Relaxed structures from a DFT study of Cu on Ga's site at the As core of the 90° Shockley partial in GaAs (F-43m)

They can include metastable forms and reference structures, such as a clean host or a free molecule. Learned potentials proposed many of the starting structures, and made any amorphous part.

The defect in the dipole's cell (As288CuGa287), relaxed in r2SCAN:
576
Lattice="19.6274 -19.6999 0.0151 21.968 19.6999 -0.0305 0 0 16.0337" pbc="T T T"
Ga 22.72 -15.986 0.01
As 15.674 -13.533 0.009
As 22.621 -13.532 0.007
Ga 17.992 -12.71 0.011
As 17.965 -10.25 0.008
As 10.982 -10.25 0.02
As 24.879 -10.229 0.001
Ga 20.284 -9.432 0.006
As 20.32 -6.977 0.006
As 27.202 -6.979 0.001
Ga 29.501 -6.167 0.02
Ga 8.598 -6.123 0.016
Ga 15.701 -6.143 0.002
Ga 22.638 -6.149 0.003
As 8.506 -3.659 0.016
As 15.826 -3.686 -0.001
As 22.758 -3.699 0.001
As 29.536 -3.719 0.01
Ga 3.811 -2.868 0.011
Ga 18.188 -2.873 0.003
As 18.528 -0.428 0.003
Ga 1.107 0.423 0.012
As 35.434 2.826 0.003
As 21.158 2.866 -0.003
As 14.359 3 -0.006
Ga 23.504 3.692 -0.005
Ga 37.741 3.709 -0.014
Ga 16.651 3.751 -0.001
As 30.609 6.11 0.027
As 16.716 6.185 0.006
As 23.597 6.155 -0.002
Ga 19.014 6.989 -0.002
Ga 25.93 6.969 0.002
Ga 32.932 6.959 -0.001
As 12.133 9.414 -0.011
As 19.028 9.436 0.002
As 25.952 9.437 -0.002
Ga 14.431 10.21 0.026
Ga 21.327 10.262 -0.007
Ga 28.277 10.258 0.008
As 21.283 12.719 -0.011
As 28.249 12.728 -0.008
Ga 16.684 13.466 -0.011
Ga 23.586 13.543 -0.014
As 23.474 16.001 -0.024
Ga 18.843 16.799 -0.022
As 3.458 -0.413 0.066
Ga 7.897 0.421 0.066
Ga 30.517 3.618 0.082
As 14.4 12.647 0.067
Ga 31.847 -3.006 0.209
Ga 13.899 0.618 0.251
As 32.403 -0.617 0.709
Ga 11.632 0.613 1.323
As 34.701 -0.617 1.731
Ga 12.175 -6.059 1.946
As 12.237 -3.572 1.86
As 28.717 -0.417 1.858
Ga 24.356 0.396 1.879
As 10.968 2.932 1.902
Ga 27.059 3.654 1.941
Ga 8.703 7.019 1.95
As 16.978 -16.815 2.008
Ga 19.28 -15.981 2.013
As 19.167 -13.53 2.011
As 26.044 -13.499 1.99
Ga 14.46 -12.75 2.015
Ga 21.471 -12.707 2.009
As 14.463 -10.265 2.009
As 21.439 -10.254 2.007
As 28.306 -10.253 1.991
Ga 30.615 -9.497 2.002
Ga 9.816 -9.395 2.028
Ga 16.796 -9.436 2.014
Ga 23.741 -9.422 2.008
As 30.601 -7.074 2.005
As 16.838 -6.967 2.019
As 23.772 -6.974 2.005
As 9.828 -6.899 2.016
Ga 19.175 -6.154 2.012
Ga 26.077 -6.148 2
As 5.023 -3.67 2.024
As 19.302 -3.695 2.018
As 26.173 -3.7 1.985
Ga 35.09 -3.033 2.002
Ga 21.642 -2.858 1.998
Ga 28.472 -2.854 2.02
Ga 14.676 -2.819 1.982
As 21.975 -0.414 1.986
Ga 17.494 0.422 2.026
Ga 39.271 0.432 1.967
As 4.236 2.878 1.999
As 17.724 2.873 2.004
As 24.667 2.855 1.981
Ga 34.119 3.56 2.005
Ga 20.037 3.696 2
Ga 6.488 3.765 1.962
Ga 13.215 3.822 1.974
As 27.094 6.136 2.003
As 34.096 6.068 1.992
As 13.272 6.238 2.004
As 20.138 6.152 2.002
Ga 29.437 6.941 2.032
Ga 15.58 6.985 2.01
Ga 22.452 6.98 1.999
As 15.583 9.419 2.025
As 22.478 9.442 2
As 29.464 9.433 2.013
Ga 17.875 10.24 2.007
Ga 24.793 10.268 2
As 17.832 12.687 2.004
As 24.762 12.732 1.994
Ga 20.117 13.523 1.994
Ga 27.08 13.565 1.999
As 20.004 15.978 1.981
Ga 22.284 16.816 1.978
As 21.966 19.275 1.98
Ga 32.884 -6.292 2.113
Ga 7.344 -2.802 2.06
As 15.19 -0.402 2.063
Ga 4.638 0.432 2.06
As 31.687 2.757 2.118
As 32.84 -3.864 2.234
As 7.026 -0.346 2.2
Ga 30.95 0.381 2.423
As 11.763 -0.367 3.661
Ga 11.175 -2.763 3.916
As 38.072 -0.429 3.909
Ga 27.666 0.374 3.867
Ga 35.677 0.412 3.866
Ga 9.858 3.811 3.933
As 9.846 6.238 3.947
As 20.436 -16.82 4.016
Ga 22.724 -15.985 4.018
As 15.672 -13.544 4.013
As 22.615 -13.538 4.014
Ga 17.992 -12.717 4.013
Ga 24.906 -12.712 4.009
As 10.98 -10.266 4.025
As 17.969 -10.258 4.013
As 24.864 -10.27 4.009
Ga 27.16 -9.468 3.999
Ga 13.3 -9.395 4.005
Ga 20.288 -9.437 4.011
As 20.327 -6.981 4.011
As 27.157 -7.039 4.004
As 13.322 -6.903 3.985
Ga 29.467 -6.324 4.012
Ga 15.678 -6.115 4.02
Ga 22.642 -6.147 4.006
Ga 8.671 -6.013 4.026
As 29.45 -3.917 3.992
As 36.232 -3.767 4.023
As 22.762 -3.695 4.002
As 15.774 -3.646 4.031
As 8.694 -3.501 4.028
Ga 3.786 -2.88 4.017
Ga 18.159 -2.854 4.017
Ga 25.083 -2.868 3.986
As 3.45 -0.423 4.017
As 25.344 -0.418 3.962
Ga 1.125 0.427 3.994
Ga 20.874 0.419 4.011
As 28.146 2.818 4.015
As 14.294 2.879 3.962
As 21.167 2.869 4.001
As 35.407 2.856 3.987
As 7.573 2.997 3.989
Ga 16.594 3.69 4.002
Ga 23.513 3.689 3.977
Ga 37.742 3.697 3.974
As 16.689 6.142 4.012
As 23.606 6.157 3.998
Ga 32.933 6.935 4.004
Ga 12.139 7.023 4.005
Ga 18.993 6.96 4.004
Ga 25.937 6.984 3.996
As 12.129 9.446 4.009
As 19.017 9.413 4.006
As 25.972 9.458 4.002
Ga 14.44 10.197 4.037
Ga 21.316 10.248 4.003
Ga 28.302 10.296 4.008
As 21.274 12.706 3.998
As 28.306 12.784 3.998
Ga 16.686 13.483 4.015
Ga 23.575 13.531 3.995
As 23.457 15.988 3.985
Ga 18.846 16.819 3.976
As 18.512 -0.409 4.068
Ga 14.064 0.415 4.056
Ga 30.559 3.593 4.118
As 30.594 6.089 4.066
As 14.421 12.624 4.074
Ga 31.653 -3.035 4.245
Ga 8.058 0.612 4.27
As 31.142 -0.633 4.763
Ga 10.317 0.609 5.34
As 28.846 -0.625 5.761
As 34.774 -0.482 5.92
Ga 39.243 0.421 5.922
As 10.945 2.927 5.913
As 16.955 -16.823 6.013
Ga 19.265 -15.992 6.018
As 19.157 -13.538 6.021
As 26.043 -13.498 6.026
Ga 14.5 -12.707 6.017
Ga 21.463 -12.717 6.02
As 21.43 -10.263 6.019
As 28.309 -10.255 6.004
As 14.482 -10.236 6.006
Ga 30.612 -9.48 6.032
Ga 9.815 -9.403 6.028
Ga 16.812 -9.425 6.015
Ga 23.732 -9.436 6.012
As 30.604 -7.055 6.038
As 16.852 -6.964 6.011
As 23.756 -6.99 6.013
As 9.827 -6.907 6.027
Ga 19.187 -6.151 6.013
Ga 26.063 -6.195 6.011
Ga 12.172 -6.062 6.008
As 26.126 -3.753 6.008
As 5.001 -3.698 6.013
As 19.314 -3.695 6.01
As 12.226 -3.569 6.005
Ga 28.43 -3.028 5.983
Ga 21.656 -2.864 6.007
Ga 35.074 -2.944 6.012
Ga 7.311 -2.824 6.013
As 21.979 -0.417 6.015
Ga 4.479 0.432 6.045
Ga 24.311 0.432 5.987
As 4.232 2.887 6.009
As 17.705 2.866 6.011
As 24.628 2.879 6.005
Ga 13.237 3.725 5.973
Ga 20.03 3.686 6.001
Ga 26.992 3.689 5.99
Ga 34.226 3.681 6.034
Ga 6.497 3.766 6.018
As 20.132 6.146 6.009
As 34.15 6.147 6.008
As 13.26 6.169 5.994
As 27.08 6.156 6.012
Ga 8.708 7.011 5.968
Ga 15.562 6.962 6.018
Ga 22.448 6.969 6.001
Ga 29.423 6.963 6.042
As 15.578 9.401 6.037
As 22.475 9.432 6.006
As 29.457 9.446 6.02
Ga 17.873 10.22 6.01
Ga 24.79 10.255 6.005
As 17.84 12.666 6.007
As 24.753 12.718 5.999
Ga 20.118 13.527 6
Ga 27.069 13.543 5.996
As 20.005 15.987 5.985
Ga 22.286 16.825 5.987
As 21.974 19.286 5.961
Ga 32.899 -6.289 6.09
Ga 14.638 -2.793 6.057
As 6.771 -0.406 6.097
Ga 17.337 0.423 6.068
As 31.905 2.816 6.144
As 32.864 -3.859 6.165
As 14.936 -0.341 6.195
Ga 32.537 0.428 6.453
As 10.195 -0.393 7.667
Ga 10.824 -2.791 7.917
As 25.506 -0.419 7.937
Ga 27.911 0.409 7.895
Ga 35.924 0.387 7.878
Ga 9.873 3.779 7.932
As 20.43 -16.822 8.024
Ga 22.719 -15.987 8.026
As 15.676 -13.532 8.026
As 22.621 -13.533 8.024
Ga 17.995 -12.708 8.027
Ga 24.903 -12.672 8.018
As 10.979 -10.257 8.037
As 17.967 -10.248 8.025
As 24.878 -10.232 8.018
Ga 13.31 -9.422 8.015
Ga 20.287 -9.43 8.023
Ga 27.184 -9.43 8.008
As 20.325 -6.972 8.023
As 27.202 -6.987 8.018
As 13.352 -6.945 7.992
Ga 29.508 -6.198 8.036
Ga 8.598 -6.124 8.032
Ga 15.701 -6.144 8.018
Ga 22.644 -6.147 8.02
As 36.227 -3.796 7.999
As 8.506 -3.661 8.033
As 15.826 -3.685 8.015
As 22.765 -3.688 8.018
As 29.561 -3.747 8.029
Ga 3.81 -2.868 8.027
Ga 18.19 -2.872 8.02
Ga 25.091 -2.86 8.011
As 18.529 -0.426 8.02
As 38.226 -0.438 7.962
Ga 1.106 0.422 8.028
Ga 20.861 0.421 8.005
As 35.441 2.823 8.018
As 7.626 2.89 8.001
As 21.151 2.87 8.013
As 28.186 2.853 7.983
As 14.358 3 8.011
Ga 23.491 3.701 8.011
Ga 37.748 3.709 8.002
Ga 16.651 3.751 8.014
As 30.6 6.1 8.044
As 9.841 6.208 7.967
As 16.715 6.184 8.023
As 23.591 6.159 8.015
Ga 32.934 6.949 8.015
Ga 12.142 6.983 7.997
Ga 19.014 6.989 8.014
Ga 25.923 6.968 8.02
As 12.135 9.41 8.007
As 19.028 9.436 8.019
As 25.951 9.435 8.015
Ga 14.433 10.205 8.042
Ga 21.327 10.26 8.01
Ga 28.276 10.255 8.025
As 21.283 12.718 8.006
As 28.248 12.725 8.009
Ga 16.688 13.463 8.005
Ga 23.585 13.543 8.003
As 23.473 16.001 7.993
Ga 18.847 16.797 7.993
As 3.457 -0.414 8.082
Ga 7.9 0.422 8.082
Ga 30.588 3.609 8.097
As 14.405 12.64 8.081
Ga 31.872 -3.018 8.227
Ga 13.903 0.618 8.265
As 32.431 -0.629 8.733
Ga 11.631 0.614 9.347
As 34.723 -0.622 9.757
As 12.235 -3.574 9.876
As 10.967 2.932 9.919
As 16.98 -16.816 10.026
Ga 19.281 -15.981 10.03
As 19.167 -13.53 10.028
As 26.043 -13.5 10.007
Ga 14.464 -12.748 10.032
Ga 21.471 -12.707 10.026
As 14.464 -10.264 10.026
As 21.439 -10.254 10.024
As 28.307 -10.255 10.009
Ga 30.617 -9.504 10.021
Ga 9.815 -9.399 10.046
Ga 16.798 -9.435 10.031
Ga 23.741 -9.424 10.025
As 30.605 -7.081 10.027
As 16.84 -6.966 10.036
As 23.771 -6.975 10.024
As 9.827 -6.903 10.032
Ga 19.178 -6.152 10.03
Ga 26.078 -6.163 10.02
Ga 12.174 -6.062 9.963
As 5.023 -3.671 10.04
As 19.306 -3.692 10.035
As 26.168 -3.711 10.019
Ga 35.102 -3.041 10.021
Ga 21.649 -2.858 10.023
Ga 28.48 -2.929 10.033
Ga 14.674 -2.821 9.998
As 28.786 -0.475 9.965
As 21.977 -0.411 10.003
Ga 17.493 0.424 10.041
Ga 24.347 0.42 9.963
Ga 39.272 0.432 9.984
As 4.235 2.877 10.016
As 17.723 2.875 10.022
As 24.646 2.87 10.008
Ga 34.141 3.564 10.024
Ga 20.037 3.698 10.022
Ga 27.028 3.654 10.03
Ga 6.488 3.764 9.979
Ga 13.215 3.822 9.993
As 27.092 6.132 10.02
As 34.098 6.07 10.011
As 13.272 6.238 10.023
As 20.136 6.154 10.021
Ga 8.703 7.017 9.967
Ga 15.581 6.984 10.028
Ga 22.449 6.98 10.022
As 15.583 9.418 10.043
As 22.477 9.442 10.018
As 29.463 9.427 10.03
Ga 17.875 10.239 10.024
Ga 24.792 10.267 10.018
As 17.833 12.686 10.022
As 24.762 12.732 10.011
Ga 20.118 13.522 10.011
Ga 27.079 13.564 10.016
As 20.004 15.977 9.998
Ga 22.284 16.816 9.995
As 21.967 19.274 9.996
Ga 32.891 -6.304 10.127
Ga 7.343 -2.803 10.076
As 15.187 -0.403 10.082
Ga 4.637 0.432 10.075
Ga 29.439 6.934 10.059
As 32.854 -3.879 10.25
As 7.026 -0.347 10.216
As 31.703 2.768 10.152
Ga 31.037 0.383 10.466
As 11.767 -0.369 11.683
Ga 11.175 -2.765 11.933
As 38.078 -0.43 11.928
Ga 35.687 0.411 11.894
As 20.436 -16.82 12.033
Ga 22.724 -15.985 12.035
As 15.673 -13.543 12.031
As 22.615 -13.537 12.031
Ga 17.993 -12.717 12.03
Ga 24.906 -12.712 12.026
As 10.979 -10.267 12.042
As 17.97 -10.258 12.03
As 24.865 -10.269 12.026
Ga 27.16 -9.467 12.017
Ga 13.3 -9.395 12.022
Ga 20.288 -9.437 12.029
As 20.328 -6.98 12.028
As 27.158 -7.038 12.025
As 13.322 -6.903 12.001
Ga 29.468 -6.32 12.03
Ga 15.678 -6.115 12.037
Ga 22.643 -6.146 12.027
Ga 8.671 -6.014 12.042
As 29.456 -3.914 12.025
As 36.234 -3.769 12.047
As 22.763 -3.694 12.024
As 15.774 -3.646 12.046
As 8.694 -3.501 12.044
Ga 3.786 -2.881 12.033
Ga 18.157 -2.854 12.034
Ga 25.085 -2.867 12.029
As 3.449 -0.423 12.034
As 25.357 -0.419 12.006
Ga 1.124 0.427 12.011
Ga 20.873 0.42 12.036
Ga 27.687 0.352 11.978
As 14.294 2.88 11.981
As 21.166 2.869 12.023
As 35.41 2.855 12.011
As 7.572 2.995 12.005
Ga 16.595 3.691 12.023
Ga 23.513 3.688 12.03
Ga 37.744 3.697 11.992
Ga 9.858 3.81 11.952
As 16.688 6.143 12.031
As 9.846 6.237 11.966
As 23.606 6.156 12.021
Ga 32.932 6.935 12.025
Ga 12.139 7.022 12.024
Ga 18.993 6.961 12.025
Ga 25.939 6.98 12.025
As 12.129 9.446 12.03
As 19.016 9.414 12.024
As 25.972 9.456 12.017
Ga 21.316 10.248 12.022
Ga 28.302 10.295 12.026
As 21.274 12.706 12.016
As 28.305 12.784 12.014
Ga 16.687 13.482 12.034
Ga 23.575 13.531 12.012
As 23.456 15.989 12.002
Ga 18.847 16.817 11.995
As 18.51 -0.409 12.084
Ga 14.067 0.416 12.077
As 28.147 2.807 12.055
As 30.594 6.089 12.09
Ga 14.441 10.197 12.056
As 14.421 12.623 12.095
Ga 31.667 -3.035 12.246
Ga 30.557 3.592 12.155
Ga 8.059 0.611 12.284
As 31.137 -0.651 12.756
Ga 10.317 0.606 13.358
As 28.89 -0.549 13.879
As 34.775 -0.48 13.942
Ga 39.243 0.422 13.943
As 10.945 2.926 13.93
As 16.954 -16.823 14.032
Ga 19.264 -15.992 14.036
As 19.157 -13.537 14.038
As 26.043 -13.497 14.043
Ga 14.498 -12.707 14.034
Ga 21.464 -12.716 14.037
As 21.431 -10.262 14.036
As 28.308 -10.253 14.022
As 14.481 -10.237 14.023
Ga 30.61 -9.472 14.05
Ga 9.816 -9.4 14.046
Ga 16.811 -9.426 14.032
Ga 23.734 -9.431 14.029
As 16.85 -6.965 14.027
As 23.761 -6.985 14.032
As 9.828 -6.905 14.044
Ga 19.184 -6.153 14.03
Ga 26.067 -6.175 14.03
Ga 12.172 -6.061 14.025
As 5.001 -3.697 14.03
As 19.31 -3.698 14.026
As 26.139 -3.736 14.041
As 12.227 -3.569 14.021
Ga 21.648 -2.864 14.031
Ga 28.431 -2.939 13.988
Ga 35.068 -2.942 14.032
Ga 7.312 -2.824 14.03
As 21.977 -0.421 14.032
As 4.232 2.887 14.026
As 17.705 2.866 14.03
As 24.649 2.863 14.034
Ga 13.237 3.725 13.992
Ga 20.031 3.684 14.026
Ga 6.498 3.767 14.035
As 20.133 6.145 14.027
As 34.149 6.148 14.028
As 13.26 6.168 14.012
As 27.086 6.151 14.03
Ga 8.708 7.013 13.986
Ga 15.561 6.963 14.036
Ga 22.45 6.969 14.025
As 22.475 9.432 14.023
As 29.458 9.45 14.036
Ga 17.873 10.221 14.029
Ga 24.791 10.254 14.022
As 17.839 12.667 14.026
As 24.754 12.718 14.015
Ga 20.117 13.528 14.018
Ga 27.07 13.543 14.012
As 20.004 15.987 14.005
Ga 22.285 16.825 14.005
As 21.974 19.286 13.979
As 30.599 -7.046 14.06
Ga 32.895 -6.281 14.107
Ga 14.639 -2.792 14.074
As 6.77 -0.406 14.113
Ga 4.479 0.432 14.061
Ga 17.337 0.423 14.088
Ga 24.326 0.406 14.063
Ga 27.026 3.672 14.076
Ga 34.211 3.679 14.053
Ga 29.422 6.968 14.069
As 15.577 9.402 14.057
As 32.857 -3.853 14.185
As 14.936 -0.341 14.215
As 31.892 2.822 14.176
Ga 32.527 0.428 14.442
As 10.19 -0.396 15.683
Ga 10.825 -2.791 15.934
Cu 27.846 0.407 15.872
Ga 35.919 0.391 15.897
Ga 9.874 3.779 15.949
As 20.43 -16.821 16.041
Ga 24.903 -12.669 16.035
Ga 13.311 -9.418 16.032
Ga 27.183 -9.422 16.025
As 13.353 -6.942 16.009
As 36.222 -3.794 16.019
Ga 25.063 -2.816 16.026
As 25.581 -0.431 15.958
As 38.222 -0.436 15.981
Ga 20.86 0.417 16.021
As 28.204 2.752 16.008
As 7.625 2.89 16.018
As 9.84 6.209 15.983
Ga 12.14 6.986 16.014
